Relaxed structures from a DFT study of these cases:
- a regular Si-Si bond with added NH near the interface of nitrided SiO2 on Si(001)
- a regular Si-Si bond near the interface of nitrided SiO2 on Si(001)

They can include metastable forms and reference structures, such as a clean host or a free molecule. Learned potentials proposed many of the starting structures, and made any amorphous part.

A periodic cell (H6N10O79Si169, charge -1, net moment 1 μB), relaxed in r2SCAN:
264
Lattice="12.1738 0 0 0 12.1738 0 0.1774 0.0424 29.7856" pbc="T T T"
O 0.744 5.768 0.125
O 4.861 9.846 0.167
O 7.218 2.592 0.303
Si 10.7 11.714 0.338
Si 1.617 0.285 0.372
Si 8.768 3.043 0.562
O 1.281 3.409 0.643
Si 4.031 5.38 0.551
Si 10.765 7.881 0.597
Si 6.361 10.359 0.609
Si 5.784 1.913 0.665
Si 8.486 6.996 0.735
Si 3.413 9.279 0.723
Si 0.073 6.339 1.555
Si 9.793 1.252 1.735
Si 1.412 2.206 1.748
Si 10.941 9.871 1.816
Si 4.856 3.662 1.9
Si 8.613 4.961 1.886
Si 3.755 7.289 1.872
Si 7.347 8.642 1.91
Si 6.105 0.033 1.998
Si 2.418 10.933 1.97
Si 11.645 1.836 3.1
Si 10.561 5.438 3.09
Si 1.837 6.752 3.121
Si 8.027 0.61 3.216
Si 3.081 2.968 3.247
Si 6.74 4.319 3.197
Si 5.554 7.914 3.244
Si 0.595 10.298 3.249
Si 9.163 9.282 3.252
Si 4.242 11.637 3.297
Si 9.855 7.324 4.448
Si 0.034 0.022 4.531
Si 7.38 2.468 4.53
Si 11.056 3.644 4.52
Si 2.431 4.88 4.484
Si 6.149 6.1 4.6
Si 1.249 8.501 4.587
Si 4.896 9.756 4.569
Si 3.701 1.242 4.681
Si 8.573 11.025 4.665
Si 1.838 0.62 5.947
Si 5.575 1.849 5.941
Si 9.208 3.072 5.887
Si 0.663 4.272 5.91
Si 4.272 5.482 5.88
Si 8.026 6.716 5.871
Si 11.599 7.915 5.922
Si 3.085 9.13 5.926
Si 6.717 10.376 5.944
Si 10.426 11.611 5.96
Si 6.134 0.02 7.312
Si 9.802 1.263 7.289
Si 1.259 2.463 7.291
Si 4.914 3.674 7.265
Si 8.601 4.898 7.26
Si 0.046 6.094 7.276
Si 3.694 7.298 7.275
Si 7.373 8.53 7.256
Si 11.016 9.753 7.287
Si 2.474 10.96 7.278
Si 7.98 0.621 8.64
Si 3.096 3.057 8.639
Si 6.747 4.291 8.607
Si 10.41 5.502 8.645
Si 1.874 6.698 8.643
Si 5.537 7.914 8.62
Si 9.179 9.149 8.638
Si 0.672 10.349 8.645
Si 4.29 11.58 8.648
Si 11.616 1.864 8.658
Si 3.666 1.228 10.004
Si 7.362 2.458 9.965
Si 11.026 3.693 10.012
Si 2.509 4.883 10.014
Si 6.138 6.096 9.994
Si 9.786 7.324 10.006
Si 1.275 8.526 10.003
Si 4.91 9.742 9.993
Si 8.575 10.967 10.007
Si 0.059 12.185 9.985
Si 5.519 1.848 11.298
Si 9.186 3.08 11.329
Si 10.424 11.566 11.341
Si 1.846 0.618 11.393
Si 0.693 4.267 11.374
Si 4.324 5.526 11.393
Si 7.957 6.678 11.357
Si 11.62 7.944 11.355
Si 3.088 9.13 11.381
Si 6.733 10.354 11.354
Si 9.842 1.252 12.637
Si 6.083 0.033 12.67
Si 4.994 3.666 12.681
Si 8.591 4.863 12.743
Si 0.085 6.12 12.683
Si 7.312 8.492 12.693
Si 10.997 9.753 12.739
Si 2.426 10.939 12.745
Si 1.263 2.447 12.776
Si 3.71 7.351 12.804
Si 7.991 0.632 13.883
Si 3.19 3.053 14.024
Si 10.484 5.453 14.028
Si 9.151 9.047 14.012
Si 11.571 1.856 14.133
Si 6.787 4.212 14.112
Si 1.836 6.73 14.127
Si 4.263 11.562 14.056
Si 5.553 7.945 14.175
Si 0.61 10.347 14.174
Si 8.447 10.92 15.173
Si 3.802 1.25 15.409
Si 2.514 4.841 15.369
Si 9.771 7.217 15.355
Si 12.17 0.023 15.518
Si 10.936 3.698 15.521
Si 6.162 6.023 15.479
Si 4.943 9.845 15.531
Si 1.168 8.511 15.584
Si 7.878 2.076 15.747
Si 10.032 11.878 16.547
Si 5.836 1.248 16.648
N 9.183 1.214 16.647
Si 6.603 11.163 16.647
Si 1.851 0.929 16.723
Si 0.825 3.898 16.683
Si 8.816 4.163 16.663
Si 4.172 5.817 16.723
Si 7.977 6.761 16.744
Si 3.173 8.881 16.791
Si 11.358 8.029 16.857
H 10.777 9.398 16.903
O 3.694 7.351 17.038
O 7.28 8.382 17.008
O 1.323 2.413 17.228
H 9.561 1.803 17.378
O 0.72 4.887 17.978
O 2.298 12.181 18.014
H 5.573 1.625 18.066
O 4.247 5.175 18.233
N 9.97 11.285 18.2
O 8.894 3.562 18.252
N 7.215 10.798 18.298
N 3.02 9.511 18.428
O 0.421 10.45 18.374
Si 7.076 9.076 18.465
Si 1.952 10.805 18.805
Si 8.41 6.694 19.046
O 5.588 8.757 19.009
Si 8.485 11.719 19.026
Si 11.187 7.464 19.234
Si 11.195 10.566 19.183
O 8.256 1.17 19.285
O 8.138 8.288 19.433
Si 0.84 5.236 19.547
Si 8.34 2.776 19.55
O 7.147 5.848 19.603
Si 4.096 8.765 19.584
Si 3.81 5.621 19.737
N 9.954 6.222 19.711
O 0.433 6.806 19.723
O 3.714 7.226 19.938
O 6.849 3.276 20.003
N 10.968 9.017 20.043
O 2.344 5.005 20.088
O 11.887 4.364 20.324
O 1.962 11.04 20.408
O 11.323 11.709 20.355
Si 6.524 4.753 20.598
O 8.741 11.206 20.561
Si 10.364 4.817 20.724
O 4.928 4.972 20.721
N 9.388 3.324 20.837
O 4.06 9.645 20.958
Si 10.067 11.691 21.383
Si 2.918 10.581 21.625
Si 10.721 9.023 21.768
O 7.33 5.006 21.988
O 9.837 0.902 22.098
O 9.421 8.186 22.245
Si 9.316 2.403 22.324
O 10.482 5.352 22.278
O 3.466 11.945 22.302
O 10.45 10.507 22.393
O 12.022 8.491 22.585
O 2.169 9.705 22.751
O 5.841 0.515 23.084
O 7.852 2.239 23.052
O 10.378 3.006 23.372
Si 7.048 5.658 23.429
O 5.449 5.559 23.512
Si 4.302 0.321 23.553
O 0.416 4.441 23.625
Si 10.981 4.488 23.554
O 7.448 7.218 23.597
Si 0.942 9.116 23.599
Si 8.762 8.168 23.731
Si 6.984 1.231 23.99
O 2.894 5.236 24.008
O 3.845 1.772 24.155
O 8.403 9.65 24.311
O 0.375 10.292 24.547
O 7.907 0.071 24.585
O 7.779 4.776 24.578
O 1.411 7.921 24.586
Si 1.569 4.641 24.722
Si 4.359 5.434 24.659
H 9.7 7.546 24.66
O 4.16 11.399 24.741
O 10.371 5.033 24.948
O 10.292 11.465 25.082
O 6.178 1.958 25.24
Si 8.74 10.999 25.153
Si 4.621 2.456 25.437
O 4.649 4.079 25.502
O 4.478 6.786 25.541
O 1.87 3.292 25.554
Si 8.972 4.631 25.667
Si 11.665 10.921 25.726
O 1.112 5.66 25.868
O 5.355 9.384 25.896
Si 0.892 7.231 25.954
Si 4.358 10.654 26.143
O 11.494 7.423 26.235
O 9.047 3.128 26.266
Si 5.25 7.861 26.478
O 0.359 12.046 26.492
O 2.974 10.013 26.714
O 8.376 10.758 26.71
O 6.726 7.343 26.803
N 3.765 2.037 26.897
O 8.71 5.636 26.886
O 11.253 9.872 26.879
Si 2.284 2.926 27.078
O 1.688 7.795 27.229
O 9.204 8.189 27.249
Si 10.803 8.4 27.315
O 4.858 11.744 27.251
O 10.795 1.474 27.48
Si 8.136 7.004 27.494
Si 9.394 2.253 27.593
O 1.148 2.016 27.741
Si 2.857 8.752 27.737
Si 12.243 0.834 27.765
H 7.265 1.334 27.797
O 4.289 7.973 27.783
N 8.231 1.037 27.865
Si 4.209 0.842 28.047
O 2.337 4.239 28.053
Si 8.446 11.537 28.126
O 9.545 3.302 28.839
O 11.334 8.106 28.799
O 9.866 11.315 28.9
O 2.949 0.406 28.971
O 5.347 1.481 29.006
O 7.297 10.836 29.024
O 7.918 6.807 29.069
H 5.109 5.62 29.17
O 2.547 9.201 29.244
N 0.213 0.097 29.347
Si 2.089 4.697 29.607

A periodic cell (H6N10O79Si169, charge -1, net moment 1 μB), relaxed in r2SCAN:
264
Lattice="12.1738 0 0 0 12.1738 0 0.1774 0.0424 29.7856" pbc="T T T"
O 0.757 5.764 0.13
O 4.866 9.849 0.157
O 7.221 2.592 0.286
Si 10.703 11.721 0.342
Si 1.618 0.286 0.374
Si 8.769 3.048 0.557
O 1.305 3.394 0.618
Si 4.043 5.381 0.55
Si 10.778 7.873 0.597
Si 6.364 10.363 0.611
Si 5.79 1.914 0.666
Si 8.499 6.996 0.731
Si 3.425 9.278 0.728
Si 0.079 6.332 1.562
Si 9.796 1.261 1.735
Si 1.419 2.208 1.746
Si 10.948 9.87 1.805
Si 4.864 3.664 1.902
Si 8.62 4.964 1.884
Si 3.765 7.288 1.874
Si 7.353 8.642 1.903
Si 6.111 0.036 1.998
Si 2.425 10.934 1.969
Si 11.651 1.846 3.094
Si 10.566 5.445 3.09
Si 1.844 6.753 3.119
Si 8.032 0.618 3.215
Si 3.085 2.974 3.245
Si 6.748 4.325 3.197
Si 5.563 7.919 3.243
Si 9.172 9.281 3.242
Si 0.597 10.302 3.242
Si 4.247 11.642 3.298
Si 9.86 7.326 4.445
Si 0.039 0.03 4.521
Si 7.385 2.475 4.532
Si 11.057 3.651 4.519
Si 2.44 4.884 4.482
Si 6.154 6.107 4.603
Si 1.255 8.505 4.581
Si 4.902 9.76 4.569
Si 3.706 1.25 4.683
Si 8.581 11.027 4.657
Si 1.841 0.626 5.946
Si 5.578 1.864 5.947
Si 9.212 3.083 5.89
Si 0.668 4.279 5.907
Si 4.277 5.489 5.882
Si 8.03 6.727 5.873
Si 11.604 7.919 5.916
Si 3.087 9.136 5.927
Si 6.725 10.383 5.94
Si 10.431 11.617 5.956
Si 6.142 0.027 7.304
Si 9.806 1.271 7.284
Si 1.266 2.471 7.289
Si 4.922 3.692 7.274
Si 8.602 4.908 7.256
Si 0.048 6.101 7.27
Si 3.695 7.304 7.272
Si 7.376 8.537 7.25
Si 11.021 9.757 7.278
Si 2.476 10.966 7.28
Si 7.985 0.632 8.634
Si 3.099 3.072 8.643
Si 6.757 4.314 8.616
Si 10.41 5.514 8.638
Si 1.871 6.706 8.642
Si 5.541 7.921 8.608
Si 9.185 9.156 8.629
Si 0.671 10.353 8.647
Si 4.299 11.587 8.641
Si 11.62 1.874 8.654
Si 0.061 0.021 9.982
Si 3.679 1.237 9.998
Si 7.369 2.471 9.963
Si 11.028 3.707 10.004
Si 2.503 4.899 10.021
Si 6.148 6.126 10.009
Si 9.789 7.336 10.005
Si 1.271 8.53 10.011
Si 4.915 9.74 9.979
Si 8.582 10.976 10
Si 5.532 1.855 11.298
Si 9.191 3.098 11.322
Si 6.736 10.356 11.334
Si 10.423 11.582 11.341
Si 1.861 0.617 11.376
Si 0.68 4.28 11.38
Si 4.325 5.546 11.39
Si 7.967 6.727 11.381
Si 11.61 7.952 11.367
Si 3.103 9.126 11.368
Si 6.094 0.02 12.646
Si 9.843 1.275 12.635
Si 4.971 3.681 12.662
Si 8.58 4.886 12.726
Si 12.244 6.129 12.707
Si 7.343 8.553 12.735
Si 11.003 9.777 12.745
Si 2.452 10.932 12.717
Si 1.273 2.441 12.753
Si 3.72 7.361 12.814
Si 7.971 0.682 13.877
Si 3.184 3.048 14.015
Si 10.433 5.494 14.046
Si 4.274 11.561 14.04
Si 11.603 1.826 14.117
Si 6.751 4.268 14.089
Si 1.845 6.722 14.133
Si 9.157 9.194 14.088
Si 0.657 10.313 14.141
Si 5.571 7.982 14.19
Si 8.489 11.12 15.311
Si 3.742 1.225 15.388
Si 7.362 2.388 15.358
Si 2.537 4.834 15.366
Si 9.788 7.304 15.363
Si 11.019 3.72 15.461
Si 6.157 6.052 15.493
Si 12.217 12.126 15.491
Si 1.198 8.499 15.583
Si 4.952 9.883 15.551
Si 5.735 1.283 16.64
Si 1.834 0.896 16.721
Si 9.244 2.809 16.686
Si 0.869 3.878 16.683
Si 4.173 5.818 16.736
Si 7.932 6.969 16.713
Si 6.59 11.223 16.716
Si 10.203 11.883 16.7
Si 3.19 8.886 16.802
Si 11.402 8.026 16.878
H 10.84 9.4 16.925
O 7.262 8.488 17.02
O 3.712 7.355 17.054
N 10.042 1.37 17.157
O 1.307 2.38 17.242
H 10.719 1.567 17.892
H 5.56 1.852 18.005
O 0.75 4.871 17.973
O 2.28 12.155 18.018
O 8.772 3.473 18.149
O 4.229 5.163 18.24
N 9.941 11.124 18.266
N 3.021 9.496 18.446
O 0.416 10.406 18.424
N 7.163 10.799 18.378
Si 7.046 9.086 18.528
Si 1.949 10.785 18.825
Si 8.4 6.646 19.006
O 5.572 8.697 19.039
Si 8.48 11.648 19.095
O 8.219 1.099 19.278
Si 11.191 7.42 19.252
Si 11.198 10.483 19.252
O 8.126 8.24 19.422
Si 8.308 2.713 19.518
O 7.147 5.779 19.536
Si 0.844 5.187 19.55
Si 4.072 8.734 19.609
Si 3.799 5.593 19.75
N 9.943 6.168 19.663
O 0.424 6.749 19.753
O 6.836 3.232 20.007
O 3.68 7.196 19.956
O 2.342 4.955 20.105
N 10.978 8.948 20.102
O 11.873 4.294 20.277
O 1.97 11.034 20.423
O 11.319 11.66 20.389
Si 6.527 4.722 20.58
O 8.733 11.161 20.631
Si 10.356 4.766 20.686
O 4.935 4.953 20.715
N 9.378 3.276 20.785
O 4.054 9.62 20.976
Si 10.074 11.646 21.433
Si 2.922 10.572 21.643
Si 10.737 8.967 21.828
O 7.343 5.018 21.955
O 9.845 0.876 22.106
O 10.494 5.321 22.227
Si 9.309 2.377 22.301
O 9.43 8.142 22.293
O 3.478 11.937 22.304
O 10.472 10.462 22.435
O 12.04 8.443 22.64
O 2.166 9.7 22.762
O 7.846 2.224 23.024
O 5.847 0.491 23.093
O 10.377 2.997 23.33
Si 7.04 5.648 23.409
Si 10.989 4.475 23.521
O 5.443 5.518 23.483
Si 4.307 0.309 23.564
O 0.424 4.422 23.6
O 7.408 7.217 23.581
Si 0.962 9.1 23.636
Si 8.729 8.151 23.763
Si 6.989 1.221 23.988
O 2.891 5.241 24.011
O 3.855 1.765 24.153
O 8.391 9.646 24.316
O 7.931 0.073 24.575
O 7.787 4.774 24.55
Si 4.364 5.426 24.65
O 1.465 7.915 24.613
O 0.386 10.275 24.572
Si 1.566 4.632 24.713
H 9.63 7.511 24.715
O 4.147 11.385 24.745
O 10.373 5.03 24.905
O 10.3 11.443 25.082
O 6.186 1.956 25.231
Si 8.744 10.993 25.162
Si 4.627 2.451 25.438
O 1.88 3.288 25.544
O 4.655 4.074 25.495
O 4.513 6.783 25.515
Si 8.981 4.634 25.645
Si 11.674 10.919 25.745
O 1.076 5.644 25.851
O 5.362 9.383 25.892
Si 0.905 7.22 25.965
Si 4.354 10.642 26.149
O 9.058 3.135 26.249
O 11.509 7.456 26.215
Si 5.269 7.857 26.47
O 0.365 12.058 26.488
O 2.976 9.984 26.715
O 8.376 10.76 26.713
O 6.75 7.351 26.79
N 3.771 2.036 26.895
O 8.73 5.65 26.854
O 11.267 9.886 26.911
Si 2.291 2.932 27.076
O 1.711 7.749 27.247
O 4.851 11.74 27.248
O 9.222 8.196 27.251
Si 10.819 8.405 27.324
O 10.798 1.481 27.466
Si 8.156 7.007 27.489
Si 9.396 2.261 27.585
O 1.15 2.027 27.733
Si 2.871 8.725 27.744
Si 12.246 0.844 27.766
N 8.233 1.045 27.848
H 7.267 1.347 27.812
O 4.307 7.953 27.773
Si 4.21 0.84 28.05
O 2.347 4.25 28.039
Si 8.446 11.548 28.129
O 9.543 3.309 28.829
O 11.358 8.081 28.794
O 9.868 11.329 28.898
O 2.944 0.407 28.963
O 5.349 1.478 29.004
O 7.295 10.85 29.023
O 7.937 6.793 29.059
H 5.124 5.618 29.17
O 2.561 9.184 29.245
N 0.214 0.106 29.343
Si 2.102 4.698 29.602

A periodic cell (H6N10O79Si169, charge +1, net moment 1 μB), relaxed in r2SCAN:
264
Lattice="12.1738 0 0 0 12.1738 0 0.1774 0.0424 29.7856" pbc="T T T"
O 0.754 5.762 0.134
O 4.866 9.846 0.176
O 7.223 2.584 0.316
Si 10.703 11.723 0.33
Si 1.619 0.281 0.362
Si 8.77 3.048 0.549
Si 4.042 5.382 0.542
O 1.305 3.402 0.635
Si 10.778 7.88 0.593
Si 6.365 10.366 0.603
Si 5.786 1.908 0.657
Si 8.496 6.994 0.722
Si 3.418 9.275 0.717
Si 0.086 6.338 1.555
Si 9.801 1.261 1.739
Si 1.421 2.208 1.747
Si 10.945 9.876 1.813
Si 4.864 3.667 1.901
Si 8.619 4.963 1.889
Si 3.764 7.285 1.877
Si 7.355 8.642 1.903
Si 6.108 0.035 2.008
Si 2.423 10.934 1.971
Si 11.652 1.842 3.099
Si 10.568 5.439 3.087
Si 1.845 6.756 3.122
Si 8.033 0.616 3.212
Si 3.091 2.971 3.247
Si 6.747 4.321 3.193
Si 5.563 7.919 3.239
Si 9.168 9.286 3.244
Si 0.597 10.306 3.245
Si 4.245 11.639 3.299
Si 9.864 7.324 4.447
Si 0.041 0.03 4.535
Si 7.384 2.475 4.537
Si 11.065 3.65 4.524
Si 2.439 4.885 4.488
Si 6.157 6.105 4.6
Si 1.257 8.506 4.588
Si 4.904 9.757 4.574
Si 3.707 1.249 4.689
Si 8.581 11.029 4.663
Si 5.581 1.859 5.948
Si 9.216 3.079 5.886
Si 0.671 4.278 5.912
Si 4.279 5.49 5.879
Si 8.034 6.721 5.866
Si 11.606 7.922 5.918
Si 3.089 9.136 5.928
Si 6.726 10.384 5.942
Si 1.844 0.626 5.951
Si 10.433 11.614 5.959
Si 6.143 0.026 7.314
Si 9.809 1.27 7.289
Si 1.268 2.47 7.297
Si 4.923 3.69 7.276
Si 8.608 4.905 7.261
Si 0.052 6.102 7.277
Si 3.697 7.303 7.278
Si 7.385 8.535 7.253
Si 11.024 9.756 7.288
Si 2.48 10.964 7.285
Si 7.989 0.63 8.639
Si 3.102 3.072 8.646
Si 6.758 4.312 8.617
Si 10.412 5.515 8.643
Si 1.873 6.706 8.646
Si 5.547 7.918 8.608
Si 9.188 9.155 8.636
Si 4.302 11.586 8.646
Si 11.623 1.872 8.657
Si 0.677 10.351 8.65
Si 0.065 0.018 9.983
Si 3.683 1.236 10
Si 7.371 2.468 9.963
Si 11.032 3.706 10.005
Si 2.506 4.898 10.024
Si 6.152 6.124 10.008
Si 9.791 7.335 10.009
Si 1.275 8.528 10.016
Si 4.92 9.739 9.979
Si 8.585 10.975 10.003
Si 5.535 1.854 11.3
Si 9.193 3.099 11.322
Si 6.741 10.355 11.337
Si 10.429 11.58 11.342
Si 1.865 0.615 11.377
Si 0.683 4.28 11.383
Si 4.326 5.545 11.391
Si 7.969 6.727 11.38
Si 11.611 7.951 11.37
Si 3.109 9.121 11.368
Si 6.097 0.019 12.649
Si 9.845 1.273 12.632
Si 1.276 2.439 12.749
Si 4.974 3.68 12.663
Si 8.582 4.886 12.725
Si 12.246 6.127 12.708
Si 7.344 8.552 12.738
Si 11.004 9.775 12.747
Si 2.456 10.93 12.714
Si 3.724 7.36 12.817
Si 7.979 0.681 13.879
Si 3.184 3.047 14.015
Si 10.432 5.494 14.047
Si 4.276 11.559 14.038
Si 11.605 1.824 14.113
Si 6.753 4.271 14.09
Si 1.846 6.724 14.133
Si 9.159 9.189 14.088
Si 0.662 10.31 14.135
Si 5.572 7.983 14.195
Si 8.491 11.113 15.307
Si 3.746 1.223 15.384
Si 7.362 2.39 15.352
Si 2.539 4.835 15.359
Si 9.791 7.302 15.365
Si 11.021 3.716 15.455
Si 6.162 6.054 15.494
Si 12.217 12.123 15.483
Si 1.196 8.501 15.584
Si 4.955 9.883 15.552
Si 5.738 1.286 16.639
Si 1.835 0.89 16.72
Si 9.245 2.808 16.69
Si 0.871 3.88 16.685
Si 4.173 5.816 16.739
Si 7.934 6.972 16.722
Si 6.595 11.223 16.716
Si 10.206 11.876 16.701
Si 3.188 8.888 16.806
Si 11.402 8.032 16.881
H 10.844 9.408 16.893
O 3.713 7.355 17.027
O 7.265 8.492 17.013
N 10.045 1.366 17.142
O 1.311 2.378 17.221
H 10.66 1.543 17.936
H 5.564 1.862 17.998
O 0.755 4.875 17.965
O 2.281 12.146 18.007
O 8.776 3.472 18.143
O 4.224 5.162 18.236
N 9.941 11.124 18.261
N 3.017 9.492 18.443
O 0.411 10.407 18.418
N 7.164 10.801 18.369
Si 7.042 9.087 18.526
Si 1.945 10.781 18.828
Si 8.397 6.649 19.018
O 5.565 8.701 19.022
Si 8.478 11.651 19.096
O 8.222 1.103 19.26
Si 11.188 7.424 19.261
Si 11.197 10.484 19.257
O 8.122 8.245 19.419
Si 8.306 2.716 19.52
Si 0.842 5.188 19.548
O 7.143 5.779 19.531
Si 4.071 8.734 19.611
N 9.942 6.173 19.661
O 0.424 6.751 19.742
Si 3.796 5.591 19.752
O 3.679 7.195 19.945
O 6.833 3.234 19.997
O 2.339 4.953 20.099
N 10.975 8.951 20.104
O 11.868 4.294 20.261
O 1.966 11.03 20.422
O 11.313 11.667 20.386
Si 6.524 4.722 20.581
O 8.731 11.164 20.628
Si 10.355 4.766 20.685
O 4.933 4.952 20.712
N 9.375 3.278 20.782
O 4.053 9.622 20.972
Si 10.072 11.651 21.435
Si 2.92 10.572 21.645
Si 10.734 8.97 21.834
O 7.341 5.02 21.952
O 9.839 0.881 22.104
O 10.499 5.324 22.221
Si 9.304 2.381 22.303
O 9.426 8.145 22.293
O 3.474 11.938 22.302
O 10.47 10.466 22.435
O 12.038 8.444 22.639
O 2.166 9.697 22.762
O 7.839 2.228 23.022
O 5.845 0.49 23.094
O 10.37 3.003 23.332
Si 7.035 5.65 23.407
Si 10.989 4.478 23.519
O 5.44 5.512 23.484
Si 4.303 0.312 23.561
O 0.423 4.42 23.598
O 7.401 7.219 23.58
Si 0.962 9.097 23.636
Si 8.721 8.153 23.762
Si 6.986 1.223 23.985
O 2.889 5.238 24.015
O 3.853 1.769 24.152
O 8.384 9.649 24.313
O 7.786 4.777 24.549
O 7.932 0.081 24.578
O 1.461 7.912 24.615
O 0.385 10.27 24.576
Si 1.562 4.629 24.713
Si 4.362 5.423 24.651
H 9.619 7.517 24.719
O 4.14 11.393 24.747
O 10.374 5.04 24.9
O 10.297 11.441 25.088
O 6.187 1.956 25.236
Si 8.739 10.995 25.156
Si 4.628 2.453 25.434
O 1.87 3.282 25.548
O 4.65 4.074 25.504
O 4.513 6.779 25.521
Si 8.983 4.642 25.637
Si 11.673 10.916 25.743
O 1.071 5.638 25.855
O 5.356 9.382 25.891
Si 0.902 7.214 25.964
Si 4.35 10.641 26.143
O 9.064 3.142 26.247
O 11.506 7.454 26.224
Si 5.266 7.857 26.469
O 0.363 12.059 26.488
O 2.971 9.988 26.717
O 8.367 10.761 26.712
O 6.747 7.358 26.801
N 3.771 2.033 26.895
O 8.733 5.652 26.854
O 11.269 9.892 26.922
Si 2.291 2.927 27.071
O 1.706 7.744 27.251
O 9.222 8.201 27.275
Si 10.821 8.41 27.324
O 4.851 11.732 27.254
O 10.802 1.49 27.488
Si 8.156 7.007 27.485
Si 9.399 2.268 27.575
H 7.27 1.342 27.718
Si 2.867 8.722 27.735
Si 12.249 0.846 27.759
N 8.233 1.053 27.842
O 1.16 2.022 27.752
O 4.305 7.957 27.777
Si 4.209 0.836 28.04
O 2.346 4.245 28.042
Si 8.442 11.555 28.117
O 9.538 3.314 28.829
O 11.362 8.092 28.803
O 9.857 11.338 28.904
O 2.952 0.401 28.973
O 5.345 1.473 29.008
O 7.294 10.861 29.026
O 7.937 6.782 29.061
H 5.136 5.626 29.175
O 2.557 9.181 29.244
N 0.216 0.103 29.347
Si 2.1 4.695 29.595
